Relaxed structures: Im-3m Mo(100) on P63mc ZnO(10-10)

5 cells of Mo(100) on 3 of ZnO(10-10), with [001] along [1-210]; the film is strained by +2.6% and −0.9% in the plane and −0.5% along its normal. The learned potential PET-MAD placed the film on the substrate, for up to three pairs of terminations. DFT then relaxed up to 6 Å on each side of the interface, with the rest of the substrate held and the rest of the film rigid, and the same atoms of each slab alone.

The interface (Mo40O48Zn48), relaxed in r2SCAN+rVV10:
136
Lattice="3.232 0 0 0 15.6056 0 0 0 46.08" pbc="T T F"
O 1.613 3.217 6.521
O 1.613 8.418 6.521
O 1.613 13.62 6.521
Zn 1.609 5.027 6.845
Zn 1.609 10.229 6.845
Zn 1.609 15.431 6.845
Zn 3.229 2.608 7.323
Zn 3.229 7.809 7.323
Zn 3.229 13.011 7.323
O 3.225 0.644 7.45
O 3.225 5.846 7.45
O 3.225 11.047 7.45
O 3.231 3.235 9.279
O 3.231 8.436 9.279
O 3.231 13.638 9.279
Zn 3.231 5.194 9.352
Zn 3.231 10.396 9.352
Zn 3.231 15.598 9.352
O 1.615 0.644 10.229
Zn 1.615 2.624 10.197
O 1.615 5.846 10.229
Zn 1.615 7.826 10.197
O 1.615 11.048 10.229
Zn 1.615 13.028 10.197
Zn 1.616 0.002 12.083
O 1.616 3.228 12.083
Zn 1.616 5.204 12.083
O 1.616 8.43 12.083
Zn 1.616 10.406 12.083
O 1.616 13.632 12.083
O 0 0.627 13.016
Zn 0 2.603 13.016
O 0 5.829 13.016
Zn 0 7.805 13.016
O 0 11.031 13.016
Zn 0 13.007 13.016
Zn 0 0.002 14.882
O 0 3.228 14.882
Zn 0 5.204 14.882
O 0 8.43 14.882
Zn 0 10.406 14.882
O 0 13.632 14.882
O 1.616 0.627 15.815
Zn 1.616 2.603 15.815
O 1.616 5.829 15.815
Zn 1.616 7.805 15.815
O 1.616 11.031 15.815
Zn 1.616 13.007 15.815
Zn 1.616 0.002 17.681
O 1.616 3.228 17.681
Zn 1.616 5.204 17.681
O 1.616 8.43 17.681
Zn 1.616 10.406 17.681
O 1.616 13.632 17.681
O 0 0.627 18.614
Zn 0 2.603 18.614
O 0 5.829 18.614
Zn 0 7.805 18.614
O 0 11.031 18.614
Zn 0 13.007 18.614
Zn 0 0.002 20.48
O 0 3.228 20.48
Zn 0 5.204 20.48
O 0 8.43 20.48
Zn 0 10.406 20.48
O 0 13.632 20.48
O 1.616 0.627 21.413
Zn 1.616 2.603 21.413
O 1.616 5.829 21.413
Zn 1.616 7.805 21.413
O 1.616 11.031 21.413
Zn 1.616 13.007 21.413
Zn 1.642 5.147 23.218
O 1.674 3.188 23.289
O 1.689 8.461 23.26
Zn 1.592 10.433 23.277
O 1.599 13.625 23.276
Zn 1.487 15.592 23.291
O 0.021 5.861 24.082
Zn 0.057 2.548 24.233
Zn 0.073 7.833 24.153
O 3.204 11.016 24.243
Zn 3.218 12.999 24.219
O 3.086 0.593 24.301
Zn 0.12 5.195 25.851
O 0.377 3.246 26.033
O 0.086 13.695 26.038
O 0.296 8.347 26.051
Zn 3.161 10.3 26.072
Zn 2.767 0.039 26.164
O 1.7 5.639 26.906
O 1.534 11.072 26.947
Zn 1.976 7.661 27.055
Zn 1.816 13.076 27.068
Zn 2.098 3.219 27.247
O 1.094 0.42 27.308
Mo 0.746 1.819 28.923
Mo 0.907 5.287 28.863
Mo 0.89 11.315 28.893
Mo 0.724 14.628 28.927
Mo 0.504 8.397 29.057
Mo 2.272 3.635 30.236
Mo 2.249 12.976 30.254
Mo 2.331 0.493 30.441
Mo 2.28 6.741 30.365
Mo 2.256 9.888 30.44
Mo 0.691 2.081 31.979
Mo 0.663 5.166 31.952
Mo 0.668 8.291 32.032
Mo 0.653 11.439 31.991
Mo 0.681 14.538 31.983
Mo 2.285 0.505 33.507
Mo 2.29 3.623 33.467
Mo 2.277 6.727 33.489
Mo 2.276 9.868 33.516
Mo 2.284 12.989 33.478
Mo 0.669 2.057 35.088
Mo 0.669 5.178 35.088
Mo 0.669 8.3 35.088
Mo 0.669 11.421 35.088
Mo 0.669 14.542 35.088
Mo 2.287 0.498 36.61
Mo 2.287 3.619 36.61
Mo 2.287 6.74 36.61
Mo 2.287 9.861 36.61
Mo 2.287 12.982 36.61
Mo 0.672 2.058 38.263
Mo 0.672 5.179 38.263
Mo 0.672 8.3 38.263
Mo 0.672 11.422 38.263
Mo 0.672 14.543 38.263
Mo 2.295 0.503 39.595
Mo 2.295 3.624 39.595
Mo 2.295 6.745 39.595
Mo 2.295 9.866 39.595
Mo 2.295 12.987 39.595

The strained slab of Im-3m Mo(100) alone (Mo40), relaxed in r2SCAN+rVV10:
40
Lattice="3.232 0 0 0 15.6056 0 0 0 24" pbc="T T F"
Mo 0.646 2.071 6.719
Mo 0.646 5.192 6.719
Mo 0.646 8.313 6.719
Mo 0.646 11.434 6.719
Mo 0.646 14.556 6.719
Mo 2.258 0.509 8.058
Mo 2.258 3.63 8.058
Mo 2.258 6.751 8.058
Mo 2.258 9.872 8.058
Mo 2.258 12.993 8.058
Mo 0.641 2.069 9.696
Mo 0.641 5.191 9.696
Mo 0.641 8.312 9.696
Mo 0.641 11.433 9.696
Mo 0.641 14.554 9.696
Mo 2.256 0.509 11.198
Mo 2.256 3.63 11.198
Mo 2.256 6.751 11.198
Mo 2.256 9.872 11.198
Mo 2.256 12.993 11.198
Mo 0.64 2.069 12.795
Mo 0.64 5.19 12.795
Mo 0.64 8.312 12.795
Mo 0.64 11.433 12.795
Mo 0.64 14.554 12.795
Mo 2.258 0.51 14.317
Mo 2.258 3.631 14.317
Mo 2.258 6.752 14.317
Mo 2.258 9.873 14.317
Mo 2.258 12.994 14.317
Mo 0.643 2.07 15.969
Mo 0.643 5.191 15.969
Mo 0.643 8.312 15.969
Mo 0.643 11.433 15.969
Mo 0.643 14.555 15.969
Mo 2.265 0.515 17.302
Mo 2.265 3.636 17.302
Mo 2.265 6.757 17.302
Mo 2.265 9.878 17.302
Mo 2.265 12.999 17.302
